Relaxed structures: amorphous Si0.7Hf0.3O1.71N0.19 on 4H-SiC

The learned potential PET-MAD made the insulator by melting and quenching. DFT then relaxed each cell, the stacks only partly.

A periodic stack with two interfaces, and hydrogen caps where the channel is cut (C120H24Hf11N8O72Si145), relaxed in r2SCAN:
380
Lattice="9.2284 5.328 0 -9.2284 5.328 0 0 0 45.153" pbc="T T T"
Si -1.506 2.672 0.031
Si 1.529 2.682 0.032
Si 0.017 5.302 0.082
Si -6.125 5.325 0.312
C 4.665 4.466 0.524
C -1.505 9.765 0.536
C -3.067 1.804 0.611
C 3.11 1.798 0.552
C -4.586 4.439 0.627
C -3.046 7.101 0.645
C 0.012 7.088 0.643
C 3.093 7.091 0.619
C 1.568 9.741 0.622
C 0.027 1.744 0.653
C -1.527 4.435 0.669
C 1.568 4.436 0.687
Si -3.077 1.776 2.498
Si 0 1.768 2.516
Si 3.083 1.786 2.525
Si -4.604 4.436 2.543
Si -1.537 4.442 2.525
Si 1.541 4.441 2.534
Si 4.633 4.448 2.461
Si 7.69 4.441 2.468
Si -3.064 7.106 2.504
Si -0.001 7.096 2.515
Si 3.078 7.095 2.502
Si 1.538 9.759 2.541
C -1.538 0.888 3.142
C 1.538 0.888 3.142
C -6.152 3.552 3.142
C -3.076 3.552 3.142
C 0 3.552 3.142
C 3.076 3.552 3.142
C 6.152 3.552 3.142
C -4.614 6.216 3.142
C -1.538 6.216 3.142
C 1.538 6.216 3.142
C 4.614 6.216 3.142
C 0 8.88 3.142
Si -1.538 0.888 5.036
Si 1.538 0.888 5.036
Si -6.152 3.552 5.036
Si -3.076 3.552 5.036
Si 0 3.552 5.036
Si 3.076 3.552 5.036
Si 6.152 3.552 5.036
Si -4.614 6.216 5.036
Si -1.538 6.216 5.036
Si 1.538 6.216 5.036
Si 4.614 6.216 5.036
Si 0 8.88 5.036
C -3.076 1.776 5.666
C 0 1.776 5.666
C 3.076 1.776 5.666
C -7.69 4.44 5.666
C -4.614 4.44 5.666
C -1.538 4.44 5.666
C 1.538 4.44 5.666
C 4.614 4.44 5.666
C 7.69 4.44 5.666
C -3.076 7.104 5.666
C 0 7.104 5.666
C 3.076 7.104 5.666
Si -3.076 1.776 7.554
Si 0 1.776 7.554
Si 3.076 1.776 7.554
Si -7.69 4.44 7.554
Si -4.614 4.44 7.554
Si -1.538 4.44 7.554
Si 1.538 4.44 7.554
Si 4.614 4.44 7.554
Si 7.69 4.44 7.554
Si -3.076 7.104 7.554
Si 0 7.104 7.554
Si 3.076 7.104 7.554
C 0 0 8.178
C -4.614 2.664 8.178
C -1.538 2.664 8.178
C 1.538 2.664 8.178
C 4.614 2.664 8.178
C -6.152 5.328 8.178
C -3.076 5.328 8.178
C 0 5.328 8.178
C 3.076 5.328 8.178
C 6.152 5.328 8.178
C -1.538 7.992 8.178
C 1.538 7.992 8.178
Si 0 0 10.071
Si -4.614 2.664 10.071
Si -1.538 2.664 10.071
Si 1.538 2.664 10.071
Si 4.614 2.664 10.071
Si -6.152 5.328 10.071
Si -3.076 5.328 10.071
Si 0 5.328 10.071
Si 3.076 5.328 10.071
Si 6.152 5.328 10.071
Si -1.538 7.992 10.071
Si 1.538 7.992 10.071
C -3.076 1.776 10.702
C 0 1.776 10.702
C 3.076 1.776 10.702
C -7.69 4.44 10.702
C -4.614 4.44 10.702
C -1.538 4.44 10.702
C 1.538 4.44 10.702
C 4.614 4.44 10.702
C 7.69 4.44 10.702
C -3.076 7.104 10.702
C 0 7.104 10.702
C 3.076 7.104 10.702
H -3.076 1.776 11.772
H 0 1.776 11.772
H 3.076 1.776 11.772
H -7.69 4.44 11.772
H -4.614 4.44 11.772
H -1.538 4.44 11.772
H 1.538 4.44 11.772
H 4.614 4.44 11.772
H 7.69 4.44 11.772
H -3.076 7.104 11.772
H 0 7.104 11.772
H 3.076 7.104 11.772
H -3.076 1.776 15.632
H 0 1.776 15.632
H 3.076 1.776 15.632
H -7.69 4.44 15.632
H -4.614 4.44 15.632
H -1.538 4.44 15.632
H 1.538 4.44 15.632
H 4.614 4.44 15.632
H 7.69 4.44 15.632
H -3.076 7.104 15.632
H 0 7.104 15.632
H 3.076 7.104 15.632
C -3.076 1.776 16.702
C 0 1.776 16.702
C 3.076 1.776 16.702
C -7.69 4.44 16.702
C -4.614 4.44 16.702
C -1.538 4.44 16.702
C 1.538 4.44 16.702
C 4.614 4.44 16.702
C 7.69 4.44 16.702
C -3.076 7.104 16.702
C 0 7.104 16.702
C 3.076 7.104 16.702
Si 0 0 17.333
Si -4.614 2.664 17.333
Si -1.538 2.664 17.333
Si 1.538 2.664 17.333
Si 4.614 2.664 17.333
Si -6.152 5.328 17.333
Si -3.076 5.328 17.333
Si 0 5.328 17.333
Si 3.076 5.328 17.333
Si 6.152 5.328 17.333
Si -1.538 7.992 17.333
Si 1.538 7.992 17.333
C 0 0 19.227
C -4.614 2.664 19.227
C -1.538 2.664 19.227
C 1.538 2.664 19.227
C 4.614 2.664 19.227
C -6.152 5.328 19.227
C -3.076 5.328 19.227
C 0 5.328 19.227
C 3.076 5.328 19.227
C 6.152 5.328 19.227
C -1.538 7.992 19.227
C 1.538 7.992 19.227
Si -3.076 1.776 19.85
Si 0 1.776 19.85
Si 3.076 1.776 19.85
Si -7.69 4.44 19.85
Si -4.614 4.44 19.85
Si -1.538 4.44 19.85
Si 1.538 4.44 19.85
Si 4.614 4.44 19.85
Si 7.69 4.44 19.85
Si -3.076 7.104 19.85
Si 0 7.104 19.85
Si 3.076 7.104 19.85
C -3.076 1.776 21.738
C 0 1.776 21.738
C 3.076 1.776 21.738
C -7.69 4.44 21.738
C -4.614 4.44 21.738
C -1.538 4.44 21.738
C 1.538 4.44 21.738
C 4.614 4.44 21.738
C 7.69 4.44 21.738
C -3.076 7.104 21.738
C 0 7.104 21.738
C 3.076 7.104 21.738
Si -1.538 0.888 22.369
Si 1.538 0.888 22.369
Si -6.152 3.552 22.369
Si -3.076 3.552 22.369
Si 0 3.552 22.369
Si 3.076 3.552 22.369
Si 6.152 3.552 22.369
Si -4.614 6.216 22.369
Si -1.538 6.216 22.369
Si 1.538 6.216 22.369
Si 4.614 6.216 22.369
Si 0 8.88 22.369
C -1.538 0.888 24.262
C 1.538 0.888 24.262
C -6.152 3.552 24.262
C -3.076 3.552 24.262
C 0 3.552 24.262
C 3.076 3.552 24.262
C 6.152 3.552 24.262
C -4.614 6.216 24.262
C -1.538 6.216 24.262
C 1.538 6.216 24.262
C 4.614 6.216 24.262
C 0 8.88 24.262
Si 0.004 1.773 24.886
Si -4.613 4.44 24.928
Si -1.544 4.439 24.904
Si 1.527 4.45 24.893
Si 4.609 4.443 24.894
Si 7.689 4.44 24.896
Si -7.683 4.45 24.881
Si -6.159 7.092 24.897
Si -3.09 7.107 24.899
Si -0.011 7.098 24.857
Si 3.072 7.099 24.868
Si 6.152 7.096 24.904
C -0.05 7.098 26.701
C 3.04 7.113 26.733
C -0.003 1.77 26.771
C 3.041 1.758 26.795
C -1.569 4.434 26.8
C 7.679 4.445 26.799
C -7.679 4.458 26.75
C 1.494 4.47 26.798
C 4.574 4.457 26.784
C -3.135 7.123 26.801
C 6.139 7.08 26.803
C -4.618 4.434 26.886
Si 1.476 7.998 27.269
Si -1.545 2.643 27.408
Si 1.507 2.687 27.356
Si 4.54 2.689 27.4
Si 6.127 5.295 27.438
Si -0.062 5.364 27.424
Si 3.027 5.377 27.404
Si 4.584 7.945 27.397
Si -1.562 7.996 27.36
Si 0.015 10.639 27.393
Si -6.165 5.318 27.511
Si -3.079 5.349 27.465
O 1.332 8.018 28.854
O -1.402 2.51 29.01
O 1.604 2.864 29.033
O -9.084 5.286 29.026
O 4.485 7.688 28.996
O -1.576 7.845 28.993
O 4.2 2.804 29.053
O 6.078 5.095 29.062
O -0.291 5.54 29.063
O -2.9 5.566 29.118
O -6.152 5.311 29.195
N 2.991 5.364 29.181
Si 2.921 3.722 29.694
Si -1.567 6.368 29.701
Si 3.644 6.791 30.076
Hf -0.347 1.557 30.378
Hf 1.437 9.212 30.371
Si 6.062 5.179 30.684
O 2.784 7.865 30.92
Hf -5.981 6.519 30.969
O -7.814 5.938 31.131
O 2.934 3.138 31.19
O 7.46 5.838 31.15
N 4.697 6.069 31.186
O -1.604 6.608 31.289
O 5.82 3.795 31.53
O 0.104 8.507 31.532
O -0.3 3.059 31.66
Si -0.879 7.609 32.405
O -5.676 5.704 32.729
O -4.242 2.756 32.848
Si 4.58 6.504 32.823
Si -0.937 3.372 33.065
Si 5.962 3.841 33.181
O -1.755 8.603 33.334
N -2.137 4.666 33.409
O 3.041 6.381 33.414
O -0.198 6.632 33.521
O -1.88 2.26 33.773
N 5.557 5.431 33.8
Si -3.159 3.368 33.876
Si -6.779 5.736 33.95
O 1.424 9.747 33.882
O 1.722 1.83 33.951
O -4.173 8.066 33.96
O 0.133 4.103 34.082
Si -0.909 5.437 34.355
Si 2.634 6.351 34.965
O -3.977 3.468 35.237
Hf 1.602 3.191 35.435
O -6.361 5.236 35.541
Si 1.691 9.349 35.462
O 1.64 5.285 35.589
Si 5.532 5.577 35.574
O 2.197 7.794 35.618
Si -4.22 8.009 35.628
O -1.177 5.761 35.901
O 3.965 6.037 35.87
O 5.856 4.066 36.042
N 3.405 2.812 36.163
N -3.736 6.542 36.356
O 6.299 6.768 36.395
O 0.572 9.574 36.553
O 0.424 2.303 36.664
Si -3.629 2.921 36.746
Si -2.43 5.701 36.99
O -2.674 4.11 37.302
Hf -5.511 6.602 37.639
O 4.264 8.154 37.608
Hf 2.819 6.775 37.894
Si 0.486 2.189 38.293
O -1.656 8.847 38.436
O -2.018 6.315 38.492
Hf 0.186 9.42 38.497
O 2.103 2.428 38.605
O 4.174 5.619 38.669
N -4.383 7.853 38.737
O 0.16 0.706 38.819
O 1.64 5.179 38.774
O 1.482 7.948 38.76
O -0.453 3.361 38.876
O -6.08 5.246 39.067
Si -2.723 7.81 39.087
Hf 3.392 3.94 39.247
Hf -0.03 4.961 39.922
Si -5.935 5.22 40.671
O -2.647 8.065 40.688
O 0.135 9.133 41.122
O -5.495 3.731 41.183
O 3.166 4.076 41.181
O -1.202 6.08 41.228
O -4.754 6.162 41.218
O 0.211 3.623 41.354
O -7.346 5.672 41.418
O 1.398 6.046 41.384
O -0.899 0.869 41.508
O -3.089 2.373 41.531
O 3.926 6.529 41.5
Si -8.846 5.254 41.85
Si 2.835 5.452 41.921
Si 4.575 7.92 41.913
Hf 0.05 7.387 42.123
Hf -3.233 6.878 42.168
Si -2.04 1.54 42.446
Si 0.057 3.581 42.913
O 6.446 5.728 43.419
N -1.31 2.697 43.482
O -4.718 2.783 43.534
O -8.936 5.209 43.497
O -3.064 5.346 43.529
O 2.919 5.292 43.531
O -1.482 7.778 43.477
O 1.412 7.881 43.537
O -4.342 7.955 43.472
O 1.366 2.826 43.573
O 0.011 5.115 43.594
Si 6.223 5.4 45.033
Si -9.169 5.316 45.102
Si -3.033 5.336 45.123
Si 3.075 5.316 45.132
Si 1.55 7.938 45.133
Si -4.518 8.005 45.061
Si -1.516 7.953 45.116
Si 4.606 7.992 45.137

A periodic stack with two interfaces, and hydrogen caps where the channel is cut (C120H24Hf11N8O72Si145), relaxed in r2SCAN:
380
Lattice="9.2284 5.328 0 -9.2284 5.328 0 0 0 44.9196" pbc="T T T"
Si -1.596 2.64 -0.002
Si -0.033 5.357 0.027
Si -1.621 8.025 0.046
Si 4.582 7.974 0.005
Si 1.485 2.688 0.054
Si 6.118 5.357 0.071
C -0.04 1.742 0.572
C 3.066 1.83 0.596
C -4.703 4.441 0.586
C -1.579 4.441 0.571
C 4.574 4.443 0.583
C -3.12 7.079 0.627
C -0.049 7.137 0.595
C 3.033 7.088 0.571
C 1.511 9.782 0.638
C 1.484 4.455 0.691
C 7.647 4.455 0.664
C 6.112 7.121 0.707
Si -3.082 1.779 2.546
Si -0.009 1.763 2.496
Si 3.082 1.788 2.501
Si -7.693 4.443 2.513
Si -4.635 4.439 2.497
Si -1.544 4.438 2.498
Si 1.532 4.444 2.539
Si 4.604 4.437 2.499
Si 7.687 4.446 2.53
Si -3.087 7.098 2.513
Si -0.009 7.11 2.506
Si 3.07 7.099 2.495
C -1.538 0.888 3.142
C 1.538 0.888 3.142
C -6.152 3.552 3.142
C -3.076 3.552 3.142
C 0 3.552 3.142
C 3.076 3.552 3.142
C 6.152 3.552 3.142
C -4.614 6.216 3.142
C -1.538 6.216 3.142
C 1.538 6.216 3.142
C 4.614 6.216 3.142
C 0 8.88 3.142
Si -1.538 0.888 5.036
Si 1.538 0.888 5.036
Si -6.152 3.552 5.036
Si -3.076 3.552 5.036
Si 0 3.552 5.036
Si 3.076 3.552 5.036
Si 6.152 3.552 5.036
Si -4.614 6.216 5.036
Si -1.538 6.216 5.036
Si 1.538 6.216 5.036
Si 4.614 6.216 5.036
Si 0 8.88 5.036
C -3.076 1.776 5.666
C 0 1.776 5.666
C 3.076 1.776 5.666
C -7.69 4.44 5.666
C -4.614 4.44 5.666
C -1.538 4.44 5.666
C 1.538 4.44 5.666
C 4.614 4.44 5.666
C 7.69 4.44 5.666
C -3.076 7.104 5.666
C 0 7.104 5.666
C 3.076 7.104 5.666
Si -3.076 1.776 7.554
Si 0 1.776 7.554
Si 3.076 1.776 7.554
Si -7.69 4.44 7.554
Si -4.614 4.44 7.554
Si -1.538 4.44 7.554
Si 1.538 4.44 7.554
Si 4.614 4.44 7.554
Si 7.69 4.44 7.554
Si -3.076 7.104 7.554
Si 0 7.104 7.554
Si 3.076 7.104 7.554
C 0 0 8.178
C -4.614 2.664 8.178
C -1.538 2.664 8.178
C 1.538 2.664 8.178
C 4.614 2.664 8.178
C -6.152 5.328 8.178
C -3.076 5.328 8.178
C 0 5.328 8.178
C 3.076 5.328 8.178
C 6.152 5.328 8.178
C -1.538 7.992 8.178
C 1.538 7.992 8.178
Si 0 0 10.071
Si -4.614 2.664 10.071
Si -1.538 2.664 10.071
Si 1.538 2.664 10.071
Si 4.614 2.664 10.071
Si -6.152 5.328 10.071
Si -3.076 5.328 10.071
Si 0 5.328 10.071
Si 3.076 5.328 10.071
Si 6.152 5.328 10.071
Si -1.538 7.992 10.071
Si 1.538 7.992 10.071
C -3.076 1.776 10.702
C 0 1.776 10.702
C 3.076 1.776 10.702
C -7.69 4.44 10.702
C -4.614 4.44 10.702
C -1.538 4.44 10.702
C 1.538 4.44 10.702
C 4.614 4.44 10.702
C 7.69 4.44 10.702
C -3.076 7.104 10.702
C 0 7.104 10.702
C 3.076 7.104 10.702
H -3.076 1.776 11.772
H 0 1.776 11.772
H 3.076 1.776 11.772
H -7.69 4.44 11.772
H -4.614 4.44 11.772
H -1.538 4.44 11.772
H 1.538 4.44 11.772
H 4.614 4.44 11.772
H 7.69 4.44 11.772
H -3.076 7.104 11.772
H 0 7.104 11.772
H 3.076 7.104 11.772
H -3.076 1.776 15.632
H 0 1.776 15.632
H 3.076 1.776 15.632
H -7.69 4.44 15.632
H -4.614 4.44 15.632
H -1.538 4.44 15.632
H 1.538 4.44 15.632
H 4.614 4.44 15.632
H 7.69 4.44 15.632
H -3.076 7.104 15.632
H 0 7.104 15.632
H 3.076 7.104 15.632
C -3.076 1.776 16.702
C 0 1.776 16.702
C 3.076 1.776 16.702
C -7.69 4.44 16.702
C -4.614 4.44 16.702
C -1.538 4.44 16.702
C 1.538 4.44 16.702
C 4.614 4.44 16.702
C 7.69 4.44 16.702
C -3.076 7.104 16.702
C 0 7.104 16.702
C 3.076 7.104 16.702
Si 0 0 17.333
Si -4.614 2.664 17.333
Si -1.538 2.664 17.333
Si 1.538 2.664 17.333
Si 4.614 2.664 17.333
Si -6.152 5.328 17.333
Si -3.076 5.328 17.333
Si 0 5.328 17.333
Si 3.076 5.328 17.333
Si 6.152 5.328 17.333
Si -1.538 7.992 17.333
Si 1.538 7.992 17.333
C 0 0 19.227
C -4.614 2.664 19.227
C -1.538 2.664 19.227
C 1.538 2.664 19.227
C 4.614 2.664 19.227
C -6.152 5.328 19.227
C -3.076 5.328 19.227
C 0 5.328 19.227
C 3.076 5.328 19.227
C 6.152 5.328 19.227
C -1.538 7.992 19.227
C 1.538 7.992 19.227
Si -3.076 1.776 19.85
Si 0 1.776 19.85
Si 3.076 1.776 19.85
Si -7.69 4.44 19.85
Si -4.614 4.44 19.85
Si -1.538 4.44 19.85
Si 1.538 4.44 19.85
Si 4.614 4.44 19.85
Si 7.69 4.44 19.85
Si -3.076 7.104 19.85
Si 0 7.104 19.85
Si 3.076 7.104 19.85
C -3.076 1.776 21.738
C 0 1.776 21.738
C 3.076 1.776 21.738
C -7.69 4.44 21.738
C -4.614 4.44 21.738
C -1.538 4.44 21.738
C 1.538 4.44 21.738
C 4.614 4.44 21.738
C 7.69 4.44 21.738
C -3.076 7.104 21.738
C 0 7.104 21.738
C 3.076 7.104 21.738
Si -1.538 0.888 22.369
Si 1.538 0.888 22.369
Si -6.152 3.552 22.369
Si -3.076 3.552 22.369
Si 0 3.552 22.369
Si 3.076 3.552 22.369
Si 6.152 3.552 22.369
Si -4.614 6.216 22.369
Si -1.538 6.216 22.369
Si 1.538 6.216 22.369
Si 4.614 6.216 22.369
Si 0 8.88 22.369
C -1.538 0.888 24.262
C 1.538 0.888 24.262
C -6.152 3.552 24.262
C -3.076 3.552 24.262
C 0 3.552 24.262
C 3.076 3.552 24.262
C 6.152 3.552 24.262
C -4.614 6.216 24.262
C -1.538 6.216 24.262
C 1.538 6.216 24.262
C 4.614 6.216 24.262
C 0 8.88 24.262
Si -3.076 1.778 24.896
Si 0.008 1.777 24.873
Si 3.075 1.775 24.871
Si -7.683 4.438 24.896
Si -4.608 4.421 24.907
Si -1.532 4.439 24.911
Si 1.544 4.447 24.893
Si 4.627 4.436 24.885
Si -3.062 7.102 24.881
Si 0.009 7.106 24.895
Si 3.084 7.103 24.932
Si -1.528 9.758 24.881
C 0.047 1.776 26.728
C -6.129 7.099 26.747
C -1.481 9.737 26.742
C -3.05 1.775 26.778
C -7.64 4.437 26.803
C -4.579 4.392 26.815
C 4.678 4.418 26.802
C 1.58 4.454 26.769
C -3.024 7.09 26.764
C 0.045 7.104 26.76
C -1.501 4.435 26.854
C 3.124 7.093 26.879
Si -9.183 5.326 27.339
Si -4.574 7.948 27.29
Si -1.484 2.63 27.381
Si 1.562 2.676 27.4
Si -6.11 5.328 27.373
Si -3.051 5.322 27.397
Si 3.134 5.294 27.421
Si 6.252 5.32 27.373
Si 0.055 5.358 27.419
Si 4.675 7.947 27.542
Si -1.466 7.971 27.461
Si 1.559 7.994 27.465
O -0.076 0.096 28.968
O -1.452 2.385 29.002
O 1.566 2.817 29
O -5.916 5.493 29.009
O -3.263 5.457 29.04
O -4.542 7.783 29.025
O 3.294 5.098 29.068
N 6.429 5.352 29.091
O 0.161 5.454 29.061
O -1.37 7.881 29.075
O 1.462 8.058 29.075
O 4.773 7.847 29.237
Si -1.372 0.862 29.609
Si -4.587 6.178 29.621
Hf 5.037 4.285 30.12
Hf 1.549 4.45 30.239
Hf 0.163 7.401 30.44
Si 4.917 7.658 30.854
O -1.127 0.914 31.178
O -4.624 6.215 31.198
O 1.44 6.179 31.231
O 3.314 3.898 31.365
O 5.19 6.034 31.448
O -2.932 3.004 31.453
O -3.168 8.746 31.52
O 3.586 8.091 31.629
O 0.601 3.502 31.667
O -1.334 6.478 31.847
O -7.095 5.676 32.052
N 0.18 8.887 32.198
Si -5.545 6.059 32.527
Hf 0.096 0.24 32.577
Hf -1.856 8.29 32.881
Si -2.344 2.844 32.976
Si 3.39 3.678 32.955
Si 5.713 5.647 33.037
Hf 2.472 8.933 33.04
Si 0.504 3.692 33.257
Si -1.607 5.675 33.265
O -5.262 7.491 33.315
O -0.763 2.495 33.414
O 7.184 4.981 33.352
O -2.545 4.328 33.6
O 4.523 4.7 33.604
N -5.172 4.805 33.558
O -0.171 5.09 33.733
O 5.881 7.12 33.702
N 2.04 3.611 33.955
N -2.553 6.774 34.11
O -8.19 5.445 34.385
O 2.283 8.138 34.847
Hf -3.922 5.442 35.146
Hf 3.161 2.92 35.718
O -5.849 6.017 35.733
Si -7.491 5.805 35.816
O -0.167 7.76 35.761
Si 1.282 8.359 36.097
N 1.447 2.035 36.389
O -3.603 3.745 36.446
O -4.151 7.724 36.368
O 3.479 4.662 36.541
O -1.224 2.294 36.607
O 0.259 4.447 36.604
O 5.655 6.302 36.664
O 1.372 9.851 36.728
O -2.287 6.113 36.787
Si -2.802 2.391 37.029
Si 0.21 2.906 37.124
Hf -0.34 6.209 37.094
Si 4.496 5.476 37.489
O 1.55 7.429 37.477
Si -3.267 7.163 37.605
O 3.746 6.548 38.394
O -4.122 6.16 38.528
O -2.332 8.181 38.502
O 5.021 4.444 38.623
N -2.784 2.64 38.701
O 0.618 2.929 38.699
Si 2.589 7.55 38.793
O -5.935 3.656 38.954
Hf -4.07 4.248 39.012
O -0.613 6.037 39.021
O 7.35 5.437 39.34
Si 6.391 4.134 39.414
Si -2.112 1.644 39.908
O 1.806 7.031 40.077
Si 0.707 2.798 40.32
O -0.734 2.105 40.63
Hf 0.131 6.323 40.728
O -3.139 4.268 40.771
O 1.905 1.808 40.897
O 6.112 3.835 40.995
N 0.955 4.329 41.057
O 6.028 6.864 41.122
O -5.124 5.719 41.192
O -7.576 4.589 41.278
O -2.683 6.738 41.435
O -0.278 8.194 41.366
Si -3.607 5.439 41.735
Si -6.671 5.864 41.668
Si -2.991 8.139 42.237
Si 0.644 9.139 42.275
Si 1.399 4.369 42.666
Si 6.089 7.028 42.7
O -4.36 8.038 43.178
O -1.827 2.499 43.293
O 2.758 5.117 43.251
O -3.354 5.189 43.302
O 0.159 5.33 43.29
O -6.471 5.71 43.294
O 4.767 7.805 43.292
O 1.484 8.137 43.282
O -0.03 10.295 43.255
O 1.38 2.892 43.353
O 6.114 5.524 43.358
O -1.818 8.202 43.358
Si 4.628 2.681 44.841
Si -3.159 5.302 44.915
Si 3.004 5.299 44.886
Si -6.241 5.401 44.885
Si 1.509 8.021 44.911
Si -0.041 10.593 44.879
